Relaxed structures: Ti2Co3NiAl10

A uniaxial stress strained Ti2Co3NiAl10 along [010]. Positive strain is tensile. Indices refer to the conventional cell of the ordered crystal (Amm2). On the tetragonal axes of the simpler crystal in which Co and Ni aren't told apart, [010] is of the type <110>. The atoms and the rest of the lattice relaxed, so that the only stress is the imposed one.

Ti2Co3NiAl10 (Amm2), -1.6% uniaxial strain along [010], relaxed in r2SCAN:
{"group": "Amm2", "cell": {"a": 5.498, "b": 5.406, "c": 14.432}, "sites": [["Al", "2a", 0, 0, 0.4992], ["Al", "2b", 0.5, 0, 0.9996], ["Al", "8f", 0.2473, 0.2476, 0.6455], ["Al", "8f", 0.2493, 0.2493, 0.8546], ["Co", "2a", 0, 0, 0.2423], ["Co", "2a", 0, 0, 0.7573], ["Co", "2b", 0.5, 0, 0.7422], ["Ni", "2b", 0.5, 0, 0.2562], ["Ti", "2a", 0, 0, 0.0016], ["Ti", "2b", 0.5, 0, 0.5011]]}

Ti2Co3NiAl10 (Amm2), -1.6% uniaxial strain along [010], relaxed in PBEsol:
{"group": "Amm2", "cell": {"a": 5.494, "b": 5.4, "c": 14.42}, "sites": [["Al", "2a", 0, 0, 0.5008], ["Al", "2b", 0.5, 0, 0.0002], ["Al", "8f", 0.2473, 0.2476, 0.3546], ["Al", "8f", 0.2493, 0.2493, 0.1453], ["Co", "2a", 0, 0, 0.2424], ["Co", "2a", 0, 0, 0.7579], ["Co", "2b", 0.5, 0, 0.258], ["Ni", "2b", 0.5, 0, 0.7439], ["Ti", "2a", 0, 0, 0.9984], ["Ti", "2b", 0.5, 0, 0.4989]]}

Ti2Co3NiAl10 (Amm2), -1.6% uniaxial strain along [010], relaxed in HSE06:
{"group": "Amm2", "cell": {"a": 5.485, "b": 5.392, "c": 14.438}, "sites": [["Al", "2a", 0, 0, 0.5009], ["Al", "2b", 0.5, 0, 0.0003], ["Al", "8f", 0.247, 0.2473, 0.3537], ["Al", "8f", 0.2489, 0.2489, 0.1461], ["Co", "2a", 0, 0, 0.2432], ["Co", "2a", 0, 0, 0.7581], ["Co", "2b", 0.5, 0, 0.2581], ["Ni", "2b", 0.5, 0, 0.743], ["Ti", "2a", 0, 0, 0.9981], ["Ti", "2b", 0.5, 0, 0.4991]]}

Ti2Co3NiAl10 (Amm2), -0.8% uniaxial strain along [010], relaxed in r2SCAN:
{"group": "Amm2", "cell": {"a": 5.495, "b": 5.45, "c": 14.393}, "sites": [["Al", "2a", 0, 0, 0.5008], ["Al", "2b", 0.5, 0, 0.0004], ["Al", "8f", 0.2473, 0.2475, 0.3544], ["Al", "8f", 0.2494, 0.2492, 0.1455], ["Co", "2a", 0, 0, 0.2426], ["Co", "2a", 0, 0, 0.7579], ["Co", "2b", 0.5, 0, 0.258], ["Ni", "2b", 0.5, 0, 0.7435], ["Ti", "2a", 0, 0, 0.9984], ["Ti", "2b", 0.5, 0, 0.4989]]}

Ti2Co3NiAl10 (Amm2), -0.8% uniaxial strain along [010], relaxed in PBEsol:
{"group": "Amm2", "cell": {"a": 5.491, "b": 5.444, "c": 14.381}, "sites": [["Al", "2a", 0, 0, 0.5008], ["Al", "2b", 0.5, 0, 0.0002], ["Al", "8f", 0.2473, 0.2475, 0.3545], ["Al", "8f", 0.2494, 0.2492, 0.1454], ["Co", "2a", 0, 0, 0.2422], ["Co", "2a", 0, 0, 0.7581], ["Co", "2b", 0.5, 0, 0.2582], ["Ni", "2b", 0.5, 0, 0.7436], ["Ti", "2a", 0, 0, 0.9984], ["Ti", "2b", 0.5, 0, 0.4989]]}

Ti2Co3NiAl10 (Amm2), -0.8% uniaxial strain along [010], relaxed in HSE06:
{"group": "Amm2", "cell": {"a": 5.483, "b": 5.436, "c": 14.401}, "sites": [["Al", "2a", 0, 0, 0.501], ["Al", "2b", 0.5, 0, 0.0003], ["Al", "8f", 0.2471, 0.2472, 0.3536], ["Al", "8f", 0.2489, 0.2488, 0.1462], ["Co", "2a", 0, 0, 0.2431], ["Co", "2a", 0, 0, 0.7583], ["Co", "2b", 0.5, 0, 0.2583], ["Ni", "2b", 0.5, 0, 0.7427], ["Ti", "2a", 0, 0, 0.9981], ["Ti", "2b", 0.5, 0, 0.4991]]}

Ti2Co3NiAl10 (Amm2), +0.8% uniaxial strain along [010], relaxed in r2SCAN:
{"group": "Amm2", "cell": {"a": 5.491, "b": 5.538, "c": 14.311}, "sites": [["Al", "2a", 0, 0, 0.4991], ["Al", "2b", 0.5, 0, 0.9997], ["Al", "8f", 0.2474, 0.2473, 0.6458], ["Al", "8f", 0.2495, 0.249, 0.8543], ["Co", "2a", 0, 0, 0.2417], ["Co", "2a", 0, 0, 0.7578], ["Co", "2b", 0.5, 0, 0.7416], ["Ni", "2b", 0.5, 0, 0.257], ["Ti", "2a", 0, 0, 0.0016], ["Ti", "2b", 0.5, 0, 0.501]]}

Ti2Co3NiAl10 (Amm2), +0.8% uniaxial strain along [010], relaxed in PBEsol:
{"group": "Amm2", "cell": {"a": 5.485, "b": 5.532, "c": 14.299}, "sites": [["Al", "2a", 0, 0, 0.4991], ["Al", "2b", 0.5, 0, 0.9999], ["Al", "8f", 0.2474, 0.2473, 0.6457], ["Al", "8f", 0.2494, 0.249, 0.8544], ["Co", "2a", 0, 0, 0.2414], ["Co", "2a", 0, 0, 0.7583], ["Co", "2b", 0.5, 0, 0.7414], ["Ni", "2b", 0.5, 0, 0.257], ["Ti", "2a", 0, 0, 0.0016], ["Ti", "2b", 0.5, 0, 0.5011]]}

Ti2Co3NiAl10 (Amm2), +0.8% uniaxial strain along [010], relaxed in HSE06:
{"group": "Amm2", "cell": {"a": 5.476, "b": 5.524, "c": 14.331}, "sites": [["Al", "2a", 0, 0, 0.4989], ["Al", "2b", 0.5, 0, 0.9997], ["Al", "8f", 0.2473, 0.2471, 0.6466], ["Al", "8f", 0.2491, 0.2485, 0.8536], ["Co", "2a", 0, 0, 0.2414], ["Co", "2a", 0, 0, 0.7572], ["Co", "2b", 0.5, 0, 0.7413], ["Ni", "2b", 0.5, 0, 0.2579], ["Ti", "2a", 0, 0, 0.0019], ["Ti", "2b", 0.5, 0, 0.5009]]}

Ti2Co3NiAl10 (Amm2), +1.6% uniaxial strain along [010], relaxed in r2SCAN:
{"group": "Amm2", "cell": {"a": 5.49, "b": 5.582, "c": 14.266}, "sites": [["Al", "2a", 0, 0, 0.499], ["Al", "2b", 0.5, 0, 0.9997], ["Al", "8f", 0.2475, 0.2472, 0.6459], ["Al", "8f", 0.2495, 0.2489, 0.8542], ["Co", "2a", 0, 0, 0.2415], ["Co", "2a", 0, 0, 0.758], ["Co", "2b", 0.5, 0, 0.7414], ["Ni", "2b", 0.5, 0, 0.2573], ["Ti", "2a", 0, 0, 0.0015], ["Ti", "2b", 0.5, 0, 0.501]]}

Ti2Co3NiAl10 (Amm2), +1.6% uniaxial strain along [010], relaxed in PBEsol:
{"group": "Amm2", "cell": {"a": 5.482, "b": 5.576, "c": 14.254}, "sites": [["Al", "2a", 0, 0, 0.499], ["Al", "2b", 0.5, 0, 0.9999], ["Al", "8f", 0.2475, 0.2472, 0.6458], ["Al", "8f", 0.2495, 0.2489, 0.8543], ["Co", "2a", 0, 0, 0.2411], ["Co", "2a", 0, 0, 0.7585], ["Co", "2b", 0.5, 0, 0.7412], ["Ni", "2b", 0.5, 0, 0.2573], ["Ti", "2a", 0, 0, 0.0016], ["Ti", "2b", 0.5, 0, 0.501]]}

Ti2Co3NiAl10 (Amm2), +1.6% uniaxial strain along [010], relaxed in HSE06:
{"group": "Amm2", "cell": {"a": 5.474, "b": 5.568, "c": 14.291}, "sites": [["Al", "2a", 0, 0, 0.4989], ["Al", "2b", 0.5, 0, 0.9997], ["Al", "8f", 0.2475, 0.247, 0.6466], ["Al", "8f", 0.2492, 0.2483, 0.8536], ["Co", "2a", 0, 0, 0.2412], ["Co", "2a", 0, 0, 0.7573], ["Co", "2b", 0.5, 0, 0.7411], ["Ni", "2b", 0.5, 0, 0.2582], ["Ti", "2a", 0, 0, 0.0018], ["Ti", "2b", 0.5, 0, 0.5009]]}

Ti2Co3NiAl10 (Amm2), +1.6% uniaxial strain along [010], other dimensions held, relaxed in r2SCAN:
{"group": "Amm2", "cell": {"a": 5.493, "b": 5.582, "c": 14.353}, "sites": [["Al", "2a", 0, 0, 0.4991], ["Al", "2b", 0.5, 0, 0.9997], ["Al", "8f", 0.2475, 0.2472, 0.6461], ["Al", "8f", 0.2495, 0.2489, 0.8541], ["Co", "2a", 0, 0, 0.2415], ["Co", "2a", 0, 0, 0.758], ["Co", "2b", 0.5, 0, 0.7415], ["Ni", "2b", 0.5, 0, 0.2572], ["Ti", "2a", 0, 0, 0.0016], ["Ti", "2b", 0.5, 0, 0.501]]}

Ti2Co3NiAl10 (Amm2), +1.6% uniaxial strain along [010], other dimensions held, relaxed in PBEsol:
{"group": "Amm2", "cell": {"a": 5.487, "b": 5.576, "c": 14.342}, "sites": [["Al", "2a", 0, 0, 0.4991], ["Al", "2b", 0.5, 0, 0.9999], ["Al", "8f", 0.2475, 0.2472, 0.646], ["Al", "8f", 0.2495, 0.249, 0.8541], ["Co", "2a", 0, 0, 0.2411], ["Co", "2a", 0, 0, 0.7584], ["Co", "2b", 0.5, 0, 0.7412], ["Ni", "2b", 0.5, 0, 0.2572], ["Ti", "2a", 0, 0, 0.0017], ["Ti", "2b", 0.5, 0, 0.5011]]}

Ti2Co3NiAl10 (Amm2), +1.6% uniaxial strain along [010], other dimensions held, relaxed in HSE06:
{"group": "Amm2", "cell": {"a": 5.478, "b": 5.568, "c": 14.369}, "sites": [["Al", "2a", 0, 0, 0.4989], ["Al", "2b", 0.5, 0, 0.9997], ["Al", "8f", 0.2474, 0.247, 0.6468], ["Al", "8f", 0.2492, 0.2484, 0.8534], ["Co", "2a", 0, 0, 0.2412], ["Co", "2a", 0, 0, 0.7573], ["Co", "2b", 0.5, 0, 0.7412], ["Ni", "2b", 0.5, 0, 0.2581], ["Ti", "2a", 0, 0, 0.0019], ["Ti", "2b", 0.5, 0, 0.5009]]}
